Relaxed surfaces of B9Fe9Al2 (Cmcm)

Miller indices refer to the conventional cell with roughly a = 2.9 Å, b = 82.1 Å, c = 2.9 Å. A slab's termination, or an adsorbate's site, needn't be the most stable one. Unless it was free, the lattice is the bulk crystal's, which may come from another functional.

A (010) slab with Al2B7Fe9 beyond the crystal's formula (Al16B70Fe72, net moment 130.5 μB), relaxed in r2SCAN:
158
Lattice="4.1036 0 0 0.0455 4.1034 0 0 0 94.2646" pbc="T T F"
Al 1.556 1.539 7.129
Al 3.63 3.59 7.405
Fe 3.608 1.539 8.752
Fe 1.579 3.59 8.752
B 1.556 1.539 9.328
B 0.484 0.479 10.269
B 2.628 2.599 10.269
Fe 2.58 0.503 10.915
Fe 0.532 2.574 10.915
Fe 0.519 0.513 12.472
Fe 2.593 2.565 12.472
B 2.57 0.513 13.101
B 0.542 2.564 13.101
B 3.608 1.539 14.104
B 1.579 3.59 14.104
Fe 1.556 1.539 14.712
Fe 3.63 3.59 14.71
Fe 3.608 1.539 16.297
Fe 1.579 3.59 16.297
B 1.556 1.539 16.926
B 3.63 3.59 16.926
B 0.519 0.513 17.904
B 2.593 2.565 17.904
Fe 2.571 0.513 18.531
Fe 0.541 2.565 18.531
Al 0.519 0.513 20.137
Al 2.593 2.565 20.137
Fe 2.57 0.513 21.744
Fe 0.541 2.565 21.744
B 0.519 0.513 22.37
B 2.593 2.565 22.37
B 1.556 1.539 23.349
B 3.63 3.59 23.349
Fe 3.608 1.539 23.98
Fe 1.579 3.59 23.98
Fe 1.556 1.539 25.558
Fe 3.63 3.59 25.558
B 3.608 1.539 26.168
B 1.579 3.59 26.168
B 2.57 0.513 27.176
B 0.541 2.565 27.176
Fe 0.519 0.513 27.785
Fe 2.593 2.565 27.785
Fe 2.57 0.513 29.363
Fe 0.541 2.565 29.363
B 0.519 0.513 29.994
B 2.593 2.565 29.994
B 1.556 1.539 30.973
B 3.63 3.59 30.973
Fe 3.608 1.539 31.599
Fe 1.579 3.59 31.599
Al 1.556 1.539 33.205
Al 3.63 3.59 33.205
Fe 3.608 1.539 34.812
Fe 1.579 3.59 34.812
B 1.556 1.539 35.436
B 3.63 3.59 35.436
B 0.519 0.513 36.415
B 2.593 2.565 36.415
Fe 2.57 0.513 37.049
Fe 0.541 2.565 37.049
Fe 0.519 0.513 38.621
Fe 2.593 2.565 38.621
B 2.57 0.513 39.236
B 0.541 2.565 39.236
B 3.608 1.539 40.245
B 1.579 3.59 40.245
Fe 1.556 1.539 40.841
Fe 3.63 3.59 40.841
Fe 3.608 1.539 42.437
Fe 1.579 3.59 42.437
B 1.556 1.539 43.043
B 3.63 3.59 43.043
B 0.519 0.513 44.011
B 2.593 2.565 44.011
Fe 2.57 0.513 44.722
Fe 0.541 2.565 44.722
Al 0.519 0.513 46.236
Al 2.593 2.565 46.236
Al 2.57 0.513 48.028
Al 0.541 2.565 48.028
Fe 0.519 0.513 49.543
Fe 2.593 2.565 49.543
B 2.57 0.513 50.253
B 0.541 2.565 50.253
B 3.608 1.539 51.222
B 1.579 3.59 51.222
Fe 1.556 1.539 51.828
Fe 3.63 3.59 51.828
Fe 3.608 1.539 53.424
Fe 1.579 3.59 53.424
B 1.556 1.539 54.019
B 3.63 3.59 54.019
B 0.519 0.513 55.029
B 2.593 2.565 55.029
Fe 2.57 0.513 55.644
Fe 0.541 2.565 55.644
Fe 0.519 0.513 57.216
Fe 2.593 2.565 57.216
B 2.57 0.513 57.849
B 0.541 2.565 57.849
B 3.608 1.539 58.828
B 1.579 3.59 58.828
Fe 1.556 1.539 59.453
Fe 3.63 3.59 59.453
Al 3.608 1.539 61.06
Al 1.579 3.59 61.06
Fe 1.556 1.539 62.665
Fe 3.63 3.59 62.665
B 3.608 1.539 63.292
B 1.579 3.59 63.292
B 2.57 0.513 64.271
B 0.541 2.565 64.271
Fe 0.519 0.513 64.901
Fe 2.593 2.565 64.901
Fe 2.57 0.513 66.479
Fe 0.541 2.565 66.479
B 0.519 0.513 67.088
B 2.593 2.565 67.088
B 1.556 1.539 68.097
B 3.63 3.59 68.097
Fe 3.608 1.539 68.706
Fe 1.579 3.59 68.706
Fe 1.556 1.539 70.284
Fe 3.63 3.59 70.284
B 3.608 1.539 70.915
B 1.579 3.59 70.915
B 2.57 0.513 71.895
B 0.541 2.565 71.895
Fe 0.519 0.513 72.52
Fe 2.593 2.565 72.52
Al 2.57 0.513 74.128
Al 0.541 2.565 74.128
Fe 0.519 0.513 75.734
Fe 2.593 2.565 75.734
B 2.57 0.513 76.361
B 0.541 2.565 76.361
B 3.608 1.539 77.339
B 1.579 3.59 77.339
Fe 1.556 1.539 77.968
Fe 3.63 3.59 77.968
Fe 3.608 1.539 79.555
Fe 1.579 3.59 79.553
B 1.556 1.539 80.161
B 3.63 3.59 80.161
B 0.519 0.513 81.163
B 2.593 2.565 81.163
Fe 2.57 0.513 81.793
Fe 0.541 2.565 81.793
Fe 0.509 0.522 83.35
Fe 2.603 2.555 83.35
B 2.605 0.547 83.995
B 0.507 2.53 83.995
B 1.579 3.59 84.936
Fe 1.556 1.539 85.513
Fe 3.63 3.59 85.513
Al 3.608 1.539 86.86
Al 1.579 3.59 87.135

A (010) slab with B9Fe9 beyond the crystal's formula (Al14B72Fe72, net moment 130.6 μB), relaxed in r2SCAN:
158
Lattice="2.8856 0 0 0 5.8354 0 0 0 94.2646" pbc="T T F"
Al 0 2.171 7.071
Fe 1.443 0.711 8.699
Fe 1.443 3.631 8.699
B 0 5.089 9.192
B 0 2.171 9.288
B 0 0.704 10.251
B 0 3.638 10.251
Fe 1.443 2.171 10.92
Fe 1.443 5.089 10.89
Fe 0 0.707 12.463
Fe 0 3.636 12.463
B 1.443 2.172 13.086
B 1.443 5.089 13.086
B 1.443 0.713 14.093
B 1.443 3.631 14.093
Fe 0 2.172 14.697
Fe 0 5.09 14.699
Fe 1.443 0.714 16.283
Fe 1.443 3.631 16.283
B 0 2.173 16.911
B 0 5.09 16.911
B 0 0.714 17.891
B 0 3.632 17.891
Fe 1.443 2.173 18.518
Fe 1.443 5.091 18.518
Al 0 0.715 20.124
Al 0 3.633 20.124
Fe 1.443 2.175 21.732
Fe 1.443 5.093 21.732
B 0 0.716 22.358
B 0 3.634 22.358
B 0 2.175 23.338
B 0 5.093 23.338
Fe 1.443 0.717 23.968
Fe 1.443 3.634 23.968
Fe 0 2.176 25.547
Fe 0 5.094 25.547
B 1.443 0.718 26.156
B 1.443 3.635 26.156
B 1.443 2.177 27.165
B 1.443 5.094 27.165
Fe 0 0.718 27.773
Fe 0 3.636 27.773
Fe 1.443 2.178 29.352
Fe 1.443 5.095 29.352
B 0 0.719 29.982
B 0 3.637 29.982
B 0 2.178 30.962
B 0 5.096 30.962
Fe 1.443 0.72 31.588
Fe 1.443 3.637 31.588
Al 0 2.18 33.195
Al 0 5.097 33.195
Fe 1.443 0.722 34.803
Fe 1.443 3.64 34.803
B 0 2.181 35.428
B 0 5.099 35.428
B 0 0.723 36.407
B 0 3.64 36.407
Fe 1.443 2.182 37.041
Fe 1.443 5.099 37.041
Fe 0 0.724 38.614
Fe 0 3.642 38.614
B 1.443 2.183 39.229
B 1.443 5.101 39.229
B 1.443 0.725 40.24
B 1.443 3.642 40.24
Fe 0 2.184 40.835
Fe 0 5.101 40.835
Fe 1.443 0.726 42.432
Fe 1.443 3.644 42.432
B 0 2.185 43.038
B 0 5.103 43.038
B 0 0.727 44.007
B 0 3.644 44.007
Fe 1.443 2.186 44.719
Fe 1.443 5.104 44.719
Al 0 0.728 46.233
Al 0 3.646 46.233
Al 1.443 2.189 48.032
Al 1.443 5.107 48.032
Fe 0 0.732 49.546
Fe 0 3.649 49.546
B 1.443 2.191 50.257
B 1.443 5.109 50.257
B 1.443 0.732 51.226
B 1.443 3.65 51.226
Fe 0 2.192 51.833
Fe 0 5.109 51.833
Fe 1.443 0.734 53.429
Fe 1.443 3.652 53.429
B 0 2.193 54.024
B 0 5.111 54.024
B 0 0.735 55.035
B 0 3.652 55.035
Fe 1.443 2.194 55.651
Fe 1.443 5.111 55.651
Fe 0 0.736 57.224
Fe 0 3.654 57.224
B 1.443 2.195 57.857
B 1.443 5.113 57.857
B 1.443 0.736 58.837
B 1.443 3.654 58.837
Fe 0 2.196 59.462
Fe 0 5.113 59.462
Al 1.443 0.738 61.07
Al 1.443 3.656 61.07
Fe 0 2.198 62.676
Fe 0 5.116 62.676
B 1.443 0.74 63.303
B 1.443 3.657 63.303
B 1.443 2.199 64.283
B 1.443 5.116 64.283
Fe 0 0.74 64.912
Fe 0 3.658 64.912
Fe 1.443 2.2 66.491
Fe 1.443 5.117 66.491
B 0 0.741 67.1
B 0 3.659 67.1
B 0 2.2 68.109
B 0 5.118 68.109
Fe 1.443 0.742 68.718
Fe 1.443 3.659 68.718
Fe 0 2.201 70.297
Fe 0 5.119 70.297
B 1.443 0.742 70.927
B 1.443 3.66 70.927
B 1.443 2.201 71.907
B 1.443 5.119 71.907
Fe 0 0.743 72.533
Fe 0 3.661 72.533
Al 1.443 2.203 74.14
Al 1.443 5.12 74.14
Fe 0 0.745 75.746
Fe 0 3.662 75.746
B 1.443 2.204 76.373
B 1.443 5.121 76.373
B 1.443 0.745 77.354
B 1.443 3.663 77.353
Fe 0 2.204 77.981
Fe 0 5.122 77.981
Fe 1.443 0.746 79.567
Fe 1.443 3.663 79.566
B 0 2.205 80.172
B 0 5.122 80.172
B 0 0.746 81.178
B 0 3.664 81.179
Fe 1.443 2.211 81.802
Fe 1.443 5.117 81.802
Fe 0 0.747 83.345
Fe 0 3.664 83.374
B 1.443 2.213 84.014
B 1.443 5.115 84.013
B 1.443 0.747 84.976
B 1.443 3.664 85.073
Fe 0 2.207 85.565
Fe 0 5.122 85.565
Al 1.443 0.747 87.193
